Relaxed surfaces of CuLiAl2Se4 (I-4)

Miller indices refer to the conventional cell with roughly a = 5.7 Å, c = 10.8 Å. A slab's termination, or an adsorbate's site, needn't be the most stable one. Unless it was free, the lattice is the bulk crystal's, which may come from another functional.

A (101) slab (6 Al, 3 Cu, 3 Li and 12 Se atoms), relaxed in r2SCAN+rVV10 with the first 10 atoms held:
24
Lattice="5.6677 0 0 -2.8338 6.1626 0 0 0 28.5501" pbc="T T F"
Se 1.445 5.427 11.414
Cu 2.834 3.556 12.103
Se 1.362 1.724 12.718
Li 0 5.986 13.361
Se -1.445 4.074 14.028
Al 0 2.253 14.619
Se 4.306 0.395 15.284
Al 2.834 4.683 15.878
Se 1.445 2.821 16.447
Cu 2.834 0.95 17.136
Se 0.993 4.303 7.407
Cu 2.64 5.633 8.097
Li 2.692 2.673 8.249
Se 1.498 0.601 9.069
Al 0.084 4.816 9.508
Se -1.38 3.013 10.214
Al -0.023 1.147 10.858
Se -1.464 5.266 17.734
Li 0.079 3.48 18.465
Se 4.357 1.446 18.969
Al 2.883 5.708 19.703
Al 2.495 1.854 20.306
Se 1.499 3.941 20.487
Se 1.457 0.18 21.472

A (100) slab (8 Al, 4 Cu, 4 Li and 16 Se atoms), relaxed in r2SCAN+rVV10:
32
Lattice="5.6677 0 0 0 10.9448 0 0 0 25.4198" pbc="T T F"
Se 1.371 9.823 6.956
Se 4.104 6.964 7.144
Li 2.909 0.469 8.002
Al 2.576 8.362 8.275
Cu 0.334 10.617 8.888
Al 5.092 6.045 8.985
Se 4.195 4.018 9.752
Se 4.015 9.763 9.828
Se 1.385 6.969 9.908
Se 1.427 1.528 9.956
Cu 2.947 5.557 11.128
Al 5.648 2.894 11.289
Li 5.648 8.497 11.318
Al 2.806 0.195 11.381
Se 1.373 4.323 12.591
Se 4.309 1.497 12.725
Se 4.193 6.97 12.695
Se 1.461 9.795 12.829
Al 0.027 5.668 14.039
Li 2.853 3.025 14.102
Al 2.853 8.366 14.131
Cu 5.554 0.085 14.292
Se 1.449 1.497 15.512
Se 1.406 7.001 15.464
Se 4.487 4.291 15.591
Se 4.307 9.491 15.667
Al 3.409 0.573 16.435
Cu 2.5 5.144 16.532
Al 0.258 2.89 17.145
Li 5.592 5.941 17.418
Se 4.397 1.491 18.276
Se 1.463 4.35 18.464

A (101) slab (6 Al, 3 Cu, 3 Li and 12 Se atoms), relaxed in r2SCAN+rVV10 with the first 10 atoms held:
24
Lattice="5.6677 0 0 -2.8338 6.1626 0 0 0 28.5717" pbc="T T F"
Li 2.834 2.43 11.436
Se 1.389 0.517 12.103
Al 0 4.859 12.694
Se -1.362 3.001 13.359
Al 0 1.127 13.952
Se 1.445 5.427 14.522
Cu 2.834 3.556 15.211
Se 1.362 1.724 15.826
Li 0 5.986 16.469
Se -1.445 4.074 17.136
Se 1.391 3.099 7.088
Se -1.498 5.476 8.13
Al 2.389 1.391 8.247
Al -0.026 3.739 8.854
Se 4.313 1.798 9.535
Cu -2.741 6.072 10.12
Se 1.323 4.318 10.772
Al -0.008 2.269 17.732
Se 4.339 0.363 18.391
Al 2.95 4.688 19.062
Se 1.477 2.811 19.543
Cu 2.444 0.598 19.771
Se -1.74 5.355 21.078
Li 0.377 4.258 21.17

A (110) slab (6 Al, 3 Cu, 3 Li and 12 Se atoms), relaxed in r2SCAN+rVV10 with the first 8 atoms held:
24
Lattice="6.7829 0 0 -2.0471 6.4666 0 0 0 24.2367" pbc="T T F"
Cu 0 0 11.136
Se 0.11 2.427 11.078
Al 2.368 3.233 11.136
Se 2.456 5.629 11.195
Al 3.391 0 13.14
Se 3.418 2.392 13.121
Li -1.024 3.233 13.14
Se -0.928 5.719 13.159
Se 2.5 5.682 6.751
Se 0.063 2.446 7.128
Al 6.419 0.159 7.624
Cu 2.145 3.579 7.68
Li 1.454 6.374 8.933
Al -1 3.244 9.108
Se 3.529 2.423 9.205
Se -0.916 5.638 9.153
Al -0.001 0.061 15.143
Se 2.505 5.639 15.057
Se 0.157 2.454 15.239
Cu 2.668 3.171 15.332
Al 5.175 3.375 16.537
Li 3.271 0.012 17.018
Se -1.157 5.606 17.136
Se 3.348 2.431 17.485

A (102) slab (12 Al, 6 Cu, 6 Li and 24 Se atoms), relaxed in r2SCAN+rVV10 with the first 16 atoms held:
48
Lattice="5.6677 0 0 0 15.7569 0 0 0 24.0731" pbc="T T F"
Se 4.279 13.672 11.007
Se 4.306 1.828 11.098
Al 0 3.801 11.062
Se 4.223 5.715 11.083
Li 0 7.74 11.062
Se 4.196 9.746 11.059
Cu 0 11.68 11.062
Al 0 15.619 11.062
Cu 2.834 1.762 13.03
Se 1.445 3.755 12.975
Al 2.834 5.702 13.03
Al 2.834 9.641 13.03
Li 2.834 13.58 13.03
Se 1.362 15.586 13.028
Se 1.472 7.668 13.066
Se 1.389 11.555 13.051
Se 4.312 1.988 6.763
Se 4.259 5.862 6.887
Se 3.94 13.862 6.928
Se 4.161 9.735 7.124
Li 5.468 11.995 7.257
Al 5.284 3.83 7.59
Cu 5.182 15.723 7.645
Al 5.248 7.796 7.757
Li 2.939 1.821 8.863
Cu 3.011 5.856 8.975
Al 2.917 13.76 8.987
Se 1.41 3.95 9.113
Se 1.514 7.797 9.069
Al 2.814 9.888 9.104
Se 1.448 11.796 9.121
Se 1.387 15.654 9.135
Se 4.349 1.667 14.922
Se 4.323 9.549 14.935
Se 4.178 5.76 14.995
Se 4.3 13.459 15.002
Al 5.666 15.367 14.992
Li 5.642 3.763 15.073
Al 0.092 11.5 15.116
Cu 0.286 7.641 15.173
Al 2.432 1.712 16.212
Al 2.292 5.777 16.42
Cu 2.378 13.43 16.367
Li 2.604 9.556 16.816
Se 1.364 15.533 16.948
Se 1.49 3.651 17.116
Se 1.218 11.566 17.126
Se 1.202 7.511 17.358

A (001) slab (6 Al, 3 Cu, 3 Li and 12 Se atoms), relaxed in r2SCAN+rVV10 with the first 10 atoms held:
24
Lattice="5.6677 0 0 0 5.6677 0 0 0 30.5572" pbc="T T F"
Se 4.223 1.362 12.542
Se 1.445 4.306 12.542
Al 0 0 13.887
Cu 2.834 2.834 13.887
Se 1.362 1.445 15.232
Se 4.306 4.223 15.232
Li 2.834 0 16.623
Al 0 2.834 16.623
Se 4.279 1.472 18.015
Se 1.389 4.196 18.015
Se 1.165 3.807 6.76
Cu 0.694 5.296 8.427
Al 2.349 3.261 8.578
Se 4.177 4.356 9.646
Se 1.436 1.386 9.8
Li 5.572 2.878 11.127
Al 2.854 5.667 11.151
Al 2.858 2.841 19.349
Cu 0.002 0.001 19.399
Se 1.401 1.509 20.712
Se 4.188 4.259 20.76
Al 2.347 5.323 21.848
Li 0.171 2.945 22.553
Se 1.352 4.729 23.722

A (101) slab (8 Al, 4 Cu, 4 Li and 16 Se atoms), relaxed in r2SCAN+rVV10 with the first 11 atoms held:
32
Lattice="5.6677 0 0 -2.8338 6.1626 0 0 0 33.583" pbc="T T F"
Li 0 5.986 13.361
Se -1.445 4.074 14.028
Al 0 2.253 14.619
Se 4.306 0.395 15.284
Al 2.834 4.683 15.878
Se 1.445 2.821 16.447
Cu 2.834 0.95 17.136
Se -1.472 5.28 17.751
Li 0 3.38 18.394
Se 4.223 1.467 19.061
Al 2.834 5.81 19.652
Se 1.01 4.294 7.405
Cu 2.659 5.621 8.098
Li 2.7 2.655 8.242
Se 1.514 0.586 9.079
Al 0.103 4.802 9.508
Se -1.364 2.994 10.2
Al -0.012 1.131 10.866
Se 1.461 5.405 11.418
Cu 2.87 3.543 12.082
Se 1.362 1.736 12.724
Se 1.465 3.955 20.314
Al 2.835 2.082 20.904
Se 1.441 0.229 21.491
Cu 0.015 4.54 22.222
Se 4.206 2.678 22.761
Li 0.082 0.9 23.507
Se 1.546 5.022 24.022
Al 2.892 3.105 24.738
Al -0.338 5.419 25.331
Se 1.503 1.344 25.525
Se -1.365 3.74 26.502
